Relaxed structures: C2/c Pd5B2(201) on Cmcm TiSi2(021)

3 cells of Pd5B2(201) on 5 of TiSi2(021), with [1-3-2] along [51-2]; the film is strained by +2.5% and −1.4% in the plane and −0.5% along its normal. The learned potential PET-MAD placed the film on the substrate, for up to three pairs of terminations. DFT then relaxed up to 6 Å on each side of the interface, with the rest of the substrate held and the rest of the film rigid, and the same atoms of each slab alone.

The interface (36 B, 90 Pd, 80 Si and 40 Ti atoms), relaxed in r2SCAN+rVV10:
246
Lattice="-8.806 -7.6333 0 8.806 -7.6333 0 0 0 38.4" pbc="T T F"
Si -0.002 -12.614 7.564
Si -5.285 -4.981 7.564
Si -1.763 -4.981 7.564
Si 1.759 -4.981 7.564
Si 5.282 -4.981 7.564
Si -7.045 -9.113 7.922
Si -3.522 -9.113 7.922
Si 0 -9.113 7.922
Si 3.522 -9.113 7.922
Si 7.045 -9.113 7.922
Ti -7.046 -6.593 8.615
Ti -3.524 -6.593 8.615
Ti -0.001 -6.593 8.615
Ti 3.521 -6.593 8.615
Ti 7.044 -6.593 8.615
Ti -1.762 -10.986 8.84
Ti 1.76 -10.986 8.84
Ti -3.524 -3.353 8.84
Ti -0.001 -3.353 8.84
Ti 3.521 -3.353 8.84
Si -5.283 -8.399 9.441
Si -1.76 -8.399 9.441
Si 1.762 -8.399 9.441
Si 5.284 -8.399 9.441
Si 0.001 -0.765 9.441
Si -0.001 -12.823 9.871
Si -5.285 -5.19 9.871
Si -1.762 -5.19 9.871
Si 1.76 -5.19 9.871
Si 5.283 -5.19 9.871
Si -3.525 -10.589 10.667
Si -0.002 -10.589 10.667
Si 3.52 -10.589 10.667
Si -1.763 -2.956 10.667
Si 1.759 -2.956 10.667
Si -7.043 -7.524 11.069
Si -3.52 -7.524 11.069
Si 0.002 -7.524 11.069
Si 3.524 -7.524 11.069
Si 7.047 -7.524 11.069
Ti -1.762 -12.6 11.739
Ti 1.76 -12.6 11.739
Ti -3.523 -4.967 11.739
Ti -0.001 -4.967 11.739
Ti 3.521 -4.967 11.739
Ti -5.284 -9.293 12.005
Ti -1.762 -9.293 12.005
Ti 1.761 -9.293 12.005
Ti 5.283 -9.293 12.005
Ti 0 -1.66 12.005
Si 0 -14.364 12.625
Si -5.284 -6.731 12.625
Si -1.761 -6.731 12.625
Si 1.761 -6.731 12.625
Si 5.284 -6.731 12.625
Si -3.522 -11.241 12.991
Si 0 -11.241 12.991
Si 3.522 -11.241 12.991
Si -1.761 -3.608 12.991
Si 1.761 -3.608 12.991
Si -7.045 -9.016 13.831
Si -3.522 -9.016 13.831
Si 0 -9.016 13.831
Si 3.522 -9.016 13.831
Si 7.045 -9.016 13.831
Si -1.763 -13.523 14.215
Si 1.769 -13.521 14.205
Si -3.518 -5.888 14.22
Si -0.013 -5.892 14.208
Si 3.53 -5.889 14.214
Ti -1.767 -10.942 14.849
Ti 1.76 -10.932 14.819
Ti -3.525 -3.296 14.842
Ti 0.001 -3.3 14.831
Ti 3.533 -3.307 14.826
Ti -5.253 -7.665 15.139
Ti 1.759 -7.662 15.126
Ti 5.283 -7.665 15.133
Ti 0 -0.026 15.121
Ti -1.776 -7.667 15.152
Si 1.743 -5.079 15.728
Si 0.003 -12.707 15.753
Si -5.268 -5.071 15.752
Si -1.769 -5.071 15.768
Si 5.298 -5.087 15.781
Si 1.792 -1.994 16.148
Si -3.511 -9.612 16.183
Si -0.014 -9.628 16.172
Si 3.519 -9.612 16.172
Si -1.772 -1.978 16.156
Si -7.028 -7.386 16.922
Si -0.036 -7.427 16.995
Si 3.524 -7.401 17.015
Si 7.059 -7.426 17.018
Si -3.475 -7.482 17.159
Si 1.769 -11.832 17.343
Si 3.465 -4.245 17.347
Si -1.713 -11.89 17.425
Si -3.51 -4.194 17.417
Si -0.013 -4.205 17.362
Ti 0.038 -1.638 17.924
Ti -5.281 -9.303 18.043
Ti 1.747 -9.235 17.992
Ti 5.264 -9.238 18.029
Ti -1.757 -9.312 18.121
Ti -5.259 -6.001 18.14
Ti 1.696 -6.006 18.137
Ti 0.009 -13.645 18.17
Ti 5.344 -6.055 18.219
Ti -1.732 -5.941 18.225
Si -3.565 -11.248 18.766
Si 0.081 -11.227 18.948
Si 3.518 -11.24 18.909
Si 1.685 -3.553 18.883
Si -1.733 -3.403 18.875
Si -7.122 -7.679 19.18
Si 7.229 -7.795 19.346
Si -0.058 -7.605 19.295
Si 3.517 -7.492 19.359
Si -3.22 -7.625 19.626
Pd 3.437 -4.842 20.118
Pd 1.866 -12.491 20.406
Pd 3.152 -9.595 20.422
Pd -5.376 -7.241 20.535
Pd 0.206 -9.592 20.579
Pd -3.434 -5.316 20.609
Pd 1.745 -2.033 20.617
Pd 0.372 -4.643 20.728
Pd -3.366 -10.279 20.788
B -1.798 -8.89 20.823
Pd 5.395 -7.858 20.835
Pd 1.673 -7.181 20.821
B -1.723 -4.13 20.806
Pd 0.243 -14.82 20.927
B 6.995 -6.354 20.939
Pd -1.102 -2.067 20.906
Pd -0.918 -12.119 21.033
B 3.587 -11.591 21.253
Pd -1.169 -6.922 21.296
B -5.182 -9.092 21.449
B 3.661 -6.433 21.484
Pd 5.378 -5.353 22.018
Pd 5.243 -10.617 22.105
Pd -3.521 -8.033 22.321
B 0.342 -6.062 22.624
B 0.221 -1.068 22.621
B 0.131 -11.327 22.748
Pd -5.24 -10.643 22.736
Pd 2.125 -10.649 22.676
Pd -5.221 -5.45 22.733
Pd -1.442 -9.841 22.76
Pd 3.496 -8.079 22.789
Pd 7.264 -7.355 22.847
Pd 2.34 -5.451 22.82
Pd -1.469 -4.697 22.808
Pd -6.522 -8.075 22.868
B -3.234 -11.197 23.111
B 5.48 -8.733 23.085
B -3.241 -6.073 23.076
Pd 0.803 -13.261 23.191
Pd 0.767 -3.015 23.159
Pd 0.706 -8.091 23.268
Pd -1.655 -12.289 24.059
Pd -1.732 -2.127 24.1
Pd -1.724 -7.111 24.202
B 2.223 -9.141 24.443
B -6.571 -6.569 24.514
B 2.267 -4.006 24.511
Pd 0.422 -10.489 24.729
Pd 4.2 -9.889 24.663
Pd -3.352 -9.796 24.693
Pd -8.418 -7.966 24.72
Pd 5.401 -7.307 24.717
Pd -4.567 -7.241 24.75
Pd 0.432 -5.381 24.707
Pd -3.366 -4.721 24.709
Pd 4.284 -4.738 24.722
B -1.373 -9.095 24.948
B 7.383 -6.591 24.978
B -1.388 -4.029 25.006
Pd 2.607 -12.235 25.251
Pd -6.193 -9.689 25.259
Pd 2.607 -7.158 25.276
Pd 0.133 -13.19 26.089
Pd 0.133 -8.101 26.089
Pd 0.133 -3.012 26.089
B 4.147 -11.21 26.381
B -4.659 -8.665 26.381
B 4.147 -6.121 26.381
Pd -1.447 -10.537 26.638
Pd 2.307 -9.809 26.611
Pd 7.359 -7.993 26.638
Pd -6.499 -7.265 26.611
Pd -1.447 -5.448 26.638
Pd 2.307 -4.721 26.611
Pd -2.65 -7.977 26.662
Pd 6.156 -5.432 26.662
Pd -2.65 -2.888 26.662
B 0.589 -11.244 26.829
B 0.589 -6.155 26.829
B 0.589 -1.066 26.829
Pd -4.223 -10.584 27.185
Pd 4.583 -8.04 27.185
Pd -4.223 -5.495 27.185
Pd 2.059 -12.317 28.056
Pd 2.059 -7.228 28.056
Pd 2.059 -2.139 28.056
B -2.721 -11.711 28.361
B 6.085 -9.167 28.361
B -2.721 -6.622 28.361
Pd 4.194 -10.406 28.454
Pd 0.453 -9.896 28.525
Pd -4.612 -7.862 28.454
Pd -8.353 -7.352 28.525
Pd 4.194 -5.318 28.454
Pd 0.453 -4.807 28.525
Pd -0.747 -12.43 28.617
Pd -0.747 -7.341 28.617
Pd -0.747 -2.252 28.617
B 2.288 -9.114 29.091
B -6.518 -6.569 29.091
B 2.288 -4.025 29.091
Pd -2.548 -9.812 29.284
Pd 6.258 -7.267 29.284
Pd -2.548 -4.723 29.284
B -0.887 -13.902 30.17
Pd -4.956 -10.752 30.196
B -0.887 -8.813 30.17
Pd 3.85 -8.208 30.196
Pd -4.956 -5.664 30.196
B -0.887 -3.724 30.17
B 4.498 -11.347 30.259
B -4.308 -8.803 30.259
B 4.498 -6.258 30.259
Pd -2.719 -12.499 30.457
Pd 2.477 -10.743 30.483
Pd 6.087 -9.955 30.457
Pd -6.329 -8.199 30.483
Pd -2.719 -7.41 30.457
Pd 2.477 -5.654 30.483
Pd 1.028 -13.246 30.606
Pd 1.028 -8.157 30.606
Pd 1.028 -3.068 30.606
Pd -0.469 -10.68 30.91
Pd -0.469 -5.591 30.91
Pd -0.469 -0.502 30.91

The strained slab of C2/c Pd5B2(201) alone (36 B and 90 Pd atoms), relaxed in r2SCAN+rVV10:
126
Lattice="-8.806 -7.6333 0 8.806 -7.6333 0 0 0 24" pbc="T T F"
Pd 3.241 -9.724 6.779
Pd -5.565 -7.179 6.779
Pd 3.24 -4.634 6.779
Pd 1.7 -12.228 7.117
Pd 1.7 -7.139 7.117
Pd 1.7 -2.05 7.117
Pd 0.299 -14.756 7.209
Pd -3.297 -10.473 7.199
Pd 0.298 -9.667 7.209
Pd 5.509 -7.929 7.199
Pd -3.297 -5.385 7.199
Pd 0.299 -4.578 7.209
B -1.737 -9.057 7.36
B 7.069 -6.512 7.36
B -1.737 -3.968 7.36
B 3.647 -11.603 7.454
B -5.159 -9.058 7.454
B 3.646 -6.514 7.454
Pd -1.1 -12.193 7.564
Pd -1.099 -7.104 7.564
Pd -1.099 -2.015 7.564
Pd 5.28 -10.637 8.427
Pd -3.526 -8.092 8.427
Pd 5.28 -5.548 8.427
B 0.447 -11.234 8.718
B 0.447 -6.145 8.719
B 0.447 -1.056 8.719
Pd -5.263 -10.521 9.036
Pd 3.543 -7.976 9.036
Pd -5.263 -5.432 9.036
Pd 2.347 -10.511 9.182
Pd -1.428 -9.927 9.213
Pd -6.459 -7.966 9.182
Pd 7.377 -7.382 9.213
Pd 2.347 -5.422 9.182
Pd -1.429 -4.838 9.213
B -3.292 -11.25 9.311
B 5.515 -8.705 9.311
B -3.292 -6.161 9.311
Pd 0.738 -13.183 9.618
Pd 0.738 -8.094 9.618
Pd 0.738 -3.005 9.618
Pd -1.773 -12.324 10.472
Pd -1.773 -7.235 10.472
Pd -1.773 -2.146 10.472
B 2.226 -9.118 10.838
B -6.58 -6.574 10.838
B 2.226 -4.029 10.838
Pd 0.443 -10.57 11.048
Pd -3.374 -9.84 11.007
Pd 4.256 -9.812 11.043
Pd -4.55 -7.268 11.043
Pd 5.432 -7.296 11.007
Pd 0.443 -5.481 11.048
Pd -3.374 -4.751 11.007
Pd 4.256 -4.723 11.043
Pd 0.443 -0.392 11.047
B -1.367 -9.169 11.305
B 7.439 -6.625 11.306
B -1.367 -4.08 11.306
Pd 2.641 -12.255 11.586
Pd -6.165 -9.71 11.586
Pd 2.641 -7.166 11.586
Pd 0.148 -13.217 12.412
Pd 0.148 -8.128 12.412
Pd 0.148 -3.039 12.412
B 4.162 -11.236 12.705
B -4.644 -8.692 12.705
B 4.162 -6.147 12.705
Pd 2.322 -9.836 12.935
Pd -6.484 -7.291 12.935
Pd 2.322 -4.747 12.935
Pd -1.433 -10.563 12.962
Pd -2.635 -8.003 12.986
Pd 7.373 -8.019 12.962
Pd -1.433 -5.475 12.962
Pd 6.171 -5.459 12.986
Pd -2.635 -2.914 12.986
B 0.604 -11.271 13.152
B 0.604 -6.182 13.152
B 0.604 -1.093 13.152
Pd -4.209 -10.611 13.509
Pd 4.597 -8.066 13.509
Pd -4.209 -5.522 13.509
Pd 2.074 -12.343 14.379
Pd 2.074 -7.254 14.379
Pd 2.074 -2.165 14.379
B -2.707 -11.737 14.685
B 6.1 -9.193 14.685
B -2.707 -6.649 14.685
Pd 4.209 -10.433 14.777
Pd 0.467 -9.922 14.849
Pd -4.597 -7.888 14.777
Pd -8.339 -7.378 14.849
Pd 4.209 -5.344 14.777
Pd 0.467 -4.834 14.849
Pd -0.732 -12.457 14.94
Pd -0.732 -7.368 14.94
Pd -0.732 -2.279 14.94
B 2.303 -9.14 15.415
B -6.503 -6.596 15.415
B 2.303 -4.051 15.415
Pd -2.534 -9.838 15.608
Pd 6.272 -7.294 15.608
Pd -2.534 -4.749 15.608
B -0.872 -13.928 16.493
Pd -4.941 -10.779 16.52
B -0.872 -8.839 16.493
Pd 3.865 -8.234 16.52
Pd -4.941 -5.69 16.52
B -0.872 -3.75 16.493
B -4.293 -8.829 16.583
B 4.513 -6.284 16.583
B -4.293 -3.74 16.583
Pd -2.704 -12.525 16.781
Pd 2.491 -10.77 16.807
Pd -6.314 -8.225 16.807
Pd -2.704 -7.437 16.781
Pd 2.491 -5.681 16.807
Pd -2.704 -2.348 16.781
Pd 1.043 -13.273 16.93
Pd 1.043 -8.184 16.93
Pd 1.043 -3.095 16.93
Pd -0.454 -10.707 17.233
Pd -0.454 -5.618 17.233
Pd -0.454 -0.529 17.233

The interface (36 B, 90 Pd, 80 Si and 40 Ti atoms), relaxed in r2SCAN+rVV10:
246
Lattice="-8.806 -7.6333 0 8.806 -7.6333 0 0 0 38.4" pbc="T T F"
Si -0.002 -12.614 7.53
Si -5.285 -4.981 7.53
Si -1.763 -4.981 7.53
Si 1.759 -4.981 7.53
Si 5.282 -4.981 7.53
Si -7.045 -9.113 7.888
Si -3.522 -9.113 7.888
Si 0 -9.113 7.888
Si 3.522 -9.113 7.888
Si 7.045 -9.113 7.888
Ti -7.046 -6.593 8.582
Ti -3.524 -6.593 8.582
Ti -0.001 -6.593 8.582
Ti 3.521 -6.593 8.582
Ti 7.044 -6.593 8.582
Ti -1.762 -10.986 8.807
Ti 1.76 -10.986 8.807
Ti -3.524 -3.353 8.807
Ti -0.001 -3.353 8.807
Ti 3.521 -3.353 8.807
Si -5.283 -8.399 9.407
Si -1.76 -8.399 9.407
Si 1.762 -8.399 9.407
Si 5.284 -8.399 9.407
Si 0.001 -0.765 9.407
Si -0.001 -12.823 9.838
Si -5.285 -5.19 9.838
Si -1.762 -5.19 9.838
Si 1.76 -5.19 9.838
Si 5.283 -5.19 9.838
Si -3.525 -10.589 10.634
Si -0.002 -10.589 10.634
Si 3.52 -10.589 10.634
Si -1.763 -2.956 10.634
Si 1.759 -2.956 10.634
Si -7.043 -7.524 11.035
Si -3.52 -7.524 11.035
Si 0.002 -7.524 11.035
Si 3.524 -7.524 11.035
Si 7.047 -7.524 11.035
Ti -1.762 -12.6 11.706
Ti 1.76 -12.6 11.706
Ti -3.523 -4.967 11.706
Ti -0.001 -4.967 11.706
Ti 3.521 -4.967 11.706
Ti -5.284 -9.293 11.972
Ti -1.762 -9.293 11.972
Ti 1.761 -9.293 11.972
Ti 5.283 -9.293 11.972
Ti 0 -1.66 11.972
Si 0 -14.364 12.591
Si -5.284 -6.731 12.591
Si -1.761 -6.731 12.591
Si 1.761 -6.731 12.591
Si 5.284 -6.731 12.591
Si -3.522 -11.241 12.958
Si 0 -11.241 12.958
Si 3.522 -11.241 12.958
Si -1.761 -3.608 12.958
Si 1.761 -3.608 12.958
Si -7.045 -9.016 13.797
Si -3.522 -9.016 13.797
Si 0 -9.016 13.797
Si 3.522 -9.016 13.797
Si 7.045 -9.016 13.797
Si -1.757 -13.523 14.21
Si 1.754 -13.527 14.2
Si -3.535 -5.898 14.202
Si 0.004 -5.9 14.201
Si 3.534 -5.89 14.196
Ti -1.752 -10.958 14.81
Ti 1.756 -10.954 14.835
Ti -3.535 -3.332 14.817
Ti -0.005 -3.329 14.8
Ti 3.53 -3.32 14.808
Ti -5.291 -7.665 15.088
Ti -1.762 -7.657 15.105
Ti 1.76 -7.655 15.098
Ti 5.276 -7.659 15.092
Ti 0.004 -0.023 15.094
Si -1.764 -5.081 15.744
Si 0.014 -12.71 15.813
Si -5.324 -5.096 15.795
Si 1.792 -5.078 15.764
Si 5.296 -5.071 15.804
Si -3.502 -9.607 16.081
Si -0.002 -9.601 16.091
Si 3.529 -9.609 16.091
Si -1.772 -1.979 16.089
Si 1.727 -1.993 16.064
Si 7.038 -7.358 16.946
Si -7.026 -7.462 17.021
Si -3.582 -7.407 17
Si 0.05 -7.407 17.023
Si 3.512 -7.424 16.997
Si -1.721 -11.858 17.45
Si -3.63 -4.257 17.405
Si 0.077 -4.241 17.378
Si 3.539 -4.205 17.431
Si 1.752 -11.853 17.526
Ti -5.325 -9.318 17.769
Ti 1.747 -9.298 17.841
Ti 5.309 -9.26 17.873
Ti -1.718 -9.249 17.895
Ti -0.048 -1.645 17.856
Ti -1.777 -6.079 18.15
Ti 0.117 -13.713 18.242
Ti -5.365 -6.064 18.345
Ti 1.83 -5.976 18.266
Ti 5.167 -6.028 18.269
Si -1.774 -3.675 18.695
Si -3.443 -10.879 18.904
Si 1.815 -3.328 18.94
Si 3.548 -10.894 18.981
Si -0.02 -10.927 19.147
Si 7 -7.69 19.231
Si -3.779 -8.174 19.3
Si 3.414 -7.984 19.278
Si -7.133 -8.123 19.355
Si 0.416 -7.767 19.405
Pd -1.643 -12.875 19.951
Pd -1.76 -7.562 20.22
Pd -1.516 -2.128 20.24
Pd -5.368 -9.355 20.711
Pd 4.709 -9.259 20.797
Pd -4.1 -6.355 20.754
Pd 4.622 -4.26 20.802
Pd 1.779 -9.276 20.858
Pd -1.8 -10.175 20.996
Pd -6.969 -6.479 20.954
Pd -1.768 -4.774 20.974
Pd 3.266 -11.743 21.1
Pd 3.221 -6.614 21.108
Pd 1.787 -4.134 21.136
B -0.181 -13.672 21.289
B -0.296 -8.646 21.303
Pd 0.464 -11.704 21.441
B -0.158 -3.375 21.362
B -3.563 -3.601 21.538
Pd 0.747 -1.437 21.515
Pd 7.014 -7.436 21.599
Pd 0.427 -6.629 21.635
B -3.725 -8.319 21.657
B 5.172 -6.059 21.717
Pd -2.08 -12.612 22.714
B 1.902 -10.725 22.783
Pd -2.108 -7.666 22.812
Pd -2.112 -2.631 22.78
B 1.872 -5.648 22.936
Pd -3.703 -10.018 23.013
Pd 0.15 -9.437 23.145
Pd -5.147 -7.532 23.065
Pd -3.656 -5.015 23.141
Pd 0.235 -14.363 23.244
Pd 3.833 -10.101 23.24
Pd 4.949 -7.564 23.212
Pd 0.081 -4.327 23.226
B -7.136 -8.318 23.253
Pd 3.857 -5.004 23.281
B -1.737 -10.667 23.386
B -1.699 -5.688 23.454
Pd 2.312 -12.649 23.609
B 6.921 -8.327 23.602
Pd 2.239 -7.626 23.647
Pd 2.378 -2.61 23.557
Pd -0.132 -1.597 24.442
Pd -0.224 -11.74 24.558
Pd -0.203 -6.706 24.571
B 3.69 -8.646 24.948
B -5.067 -6.09 24.871
B 3.704 -3.546 24.986
Pd 1.969 -10.052 25.131
Pd -1.783 -9.348 25.089
Pd 7 -6.773 25.068
Pd 1.957 -4.953 25.137
Pd -1.809 -4.269 25.13
Pd -3.084 -11.814 25.174
Pd 5.723 -9.303 25.194
Pd -6.792 -7.467 25.175
Pd -3.095 -6.773 25.179
B 0.209 -8.673 25.336
B 0.162 -13.695 25.386
B 0.157 -3.537 25.378
Pd -4.611 -9.209 25.621
Pd 4.17 -6.667 25.701
Pd -4.622 -4.137 25.665
Pd 1.702 -12.707 26.455
Pd 1.702 -7.618 26.455
Pd 1.702 -2.53 26.455
B -3.08 -8.232 26.752
B 5.726 -5.688 26.752
B -3.08 -3.143 26.752
Pd -1.093 -12.558 27.012
Pd -1.093 -7.469 27.012
Pd -1.093 -2.38 27.012
Pd 0.129 -15.094 27.085
Pd 0.129 -10.005 27.085
Pd 3.811 -9.353 27.086
Pd -4.995 -6.809 27.086
Pd 0.129 -4.916 27.085
Pd 3.811 -4.264 27.086
B 2.138 -10.773 27.255
B -6.668 -8.228 27.255
B 2.138 -5.684 27.255
Pd -2.658 -10.13 27.628
Pd 6.148 -7.586 27.628
Pd -2.658 -5.042 27.628
Pd 3.613 -11.877 28.448
Pd -5.193 -9.333 28.448
Pd 3.613 -6.788 28.448
B -1.157 -11.273 28.723
B -1.157 -6.184 28.723
B -1.157 -1.095 28.723
Pd -3.018 -12.557 28.817
Pd 5.788 -10.012 28.817
Pd -3.018 -7.468 28.817
Pd 0.812 -12.025 28.924
Pd 0.812 -6.936 28.924
Pd 0.812 -1.847 28.924
Pd 1.962 -9.571 29.136
Pd -6.844 -7.027 29.136
Pd 1.962 -4.482 29.136
B 3.836 -8.715 29.467
B -4.971 -6.171 29.467
B 3.836 -3.626 29.467
Pd -0.885 -9.472 29.805
Pd 7.921 -6.928 29.805
Pd -0.885 -4.383 29.805
B 0.702 -13.389 30.434
B 0.702 -8.3 30.434
B 0.702 -3.212 30.434
Pd -3.375 -10.36 30.543
Pd 5.431 -7.816 30.543
Pd -3.375 -5.271 30.543
B -2.678 -8.429 30.626
B 6.128 -5.885 30.626
B -2.678 -3.34 30.626
Pd -1.13 -12.116 30.807
Pd -1.13 -7.027 30.807
Pd -1.13 -1.939 30.807
Pd 2.601 -12.762 30.925
Pd 4.151 -10.325 30.885
Pd -4.655 -7.781 30.885
Pd 2.601 -7.673 30.925
Pd 4.151 -5.237 30.885
Pd 2.601 -2.584 30.925

The strained slab of C2/c Pd5B2(201) alone (36 B and 90 Pd atoms), relaxed in r2SCAN+rVV10:
126
Lattice="-8.806 -7.6333 0 8.806 -7.6333 0 0 0 24" pbc="T T F"
Pd -1.63 -12.858 6.603
Pd -1.63 -7.769 6.603
Pd -1.63 -2.681 6.603
Pd 4.742 -9.257 7.353
Pd -4.064 -6.712 7.353
Pd 4.742 -4.168 7.353
B -0.176 -13.818 7.687
Pd 3.326 -11.765 7.654
Pd -5.48 -9.221 7.654
Pd 1.878 -9.244 7.705
B -0.176 -8.729 7.687
Pd -6.928 -6.7 7.705
Pd 3.326 -6.676 7.654
Pd 1.878 -4.155 7.705
B -0.176 -3.64 7.687
Pd -1.76 -10.218 7.785
B -3.457 -8.627 7.828
Pd 7.046 -7.674 7.785
B 5.349 -6.083 7.828
Pd -1.76 -5.129 7.785
B -3.457 -3.538 7.828
Pd 0.448 -11.833 8.186
Pd 0.448 -6.744 8.186
Pd 0.448 -1.655 8.186
Pd -2.1 -12.796 9.223
B 2.018 -10.79 9.182
B -6.788 -8.245 9.182
Pd -2.1 -7.707 9.223
B 2.018 -5.701 9.182
Pd -2.1 -2.618 9.223
Pd -3.724 -10.039 9.608
Pd 5.082 -7.494 9.608
Pd -3.724 -4.95 9.608
Pd 0.126 -14.521 9.69
Pd 0.126 -9.432 9.69
Pd 0.126 -4.344 9.69
Pd 3.859 -10.027 9.771
Pd -4.947 -7.483 9.771
Pd 3.859 -4.938 9.771
B -1.772 -10.793 9.913
B 7.034 -8.248 9.913
B -1.772 -5.704 9.913
Pd 2.281 -12.696 10.173
Pd 2.281 -7.607 10.173
Pd 2.281 -2.519 10.173
Pd -0.224 -11.788 11.044
Pd -0.224 -6.699 11.044
Pd -0.224 -1.611 11.044
B 3.71 -8.641 11.434
B -5.096 -6.097 11.434
B 3.709 -3.552 11.434
Pd 1.963 -10.07 11.634
Pd -1.796 -9.352 11.58
Pd -6.842 -7.525 11.634
Pd 7.01 -6.808 11.58
Pd 1.963 -4.981 11.634
Pd -1.796 -4.263 11.58
Pd -3.065 -11.837 11.666
Pd 5.741 -9.292 11.666
Pd -3.065 -6.748 11.666
B 0.202 -13.767 11.81
B 0.202 -8.678 11.81
B 0.202 -3.589 11.81
Pd -4.613 -9.217 12.156
Pd 4.193 -6.673 12.156
Pd -4.613 -4.128 12.156
Pd 1.703 -12.709 12.942
Pd 1.703 -7.62 12.942
Pd 1.703 -2.531 12.942
B -3.079 -8.233 13.239
B 5.727 -5.689 13.239
B -3.079 -3.144 13.239
Pd -1.092 -12.559 13.5
Pd -1.092 -7.47 13.5
Pd -1.092 -2.381 13.5
Pd 0.13 -15.095 13.572
Pd 0.13 -10.006 13.572
Pd 3.812 -9.354 13.573
Pd -4.994 -6.81 13.573
Pd 0.13 -4.917 13.572
Pd 3.812 -4.266 13.573
B 2.139 -10.774 13.742
B -6.667 -8.229 13.742
B 2.139 -5.685 13.742
Pd -2.657 -10.132 14.116
Pd 6.149 -7.587 14.116
Pd -2.657 -5.043 14.116
Pd 3.614 -11.879 14.935
Pd -5.191 -9.334 14.935
Pd 3.615 -6.79 14.935
B -1.156 -11.274 15.21
B -1.156 -6.185 15.21
B -1.156 -1.096 15.21
Pd -3.016 -12.558 15.304
Pd 5.79 -10.014 15.304
Pd -3.016 -7.469 15.304
Pd 0.813 -12.027 15.411
Pd 0.813 -6.938 15.411
Pd 0.813 -1.849 15.411
Pd 1.963 -9.573 15.623
Pd -6.843 -7.028 15.623
Pd 1.963 -4.484 15.623
B 3.837 -8.716 15.954
B -4.969 -6.172 15.954
B 3.837 -3.627 15.954
Pd -0.884 -9.473 16.292
Pd 7.922 -6.929 16.292
Pd -0.884 -4.385 16.292
B 0.703 -13.391 16.921
B 0.703 -8.302 16.921
B 0.703 -3.213 16.921
Pd -3.374 -10.362 17.03
Pd 5.432 -7.817 17.03
Pd -3.374 -5.273 17.03
B -2.676 -8.431 17.114
B 6.13 -5.886 17.114
B -2.676 -3.342 17.114
Pd -1.129 -12.118 17.294
Pd -1.129 -7.029 17.294
Pd -1.129 -1.94 17.294
Pd 2.603 -12.764 17.413
Pd 4.152 -10.327 17.372
Pd -4.654 -7.782 17.372
Pd 2.603 -7.675 17.413
Pd 4.152 -5.238 17.372
Pd 2.603 -2.586 17.413
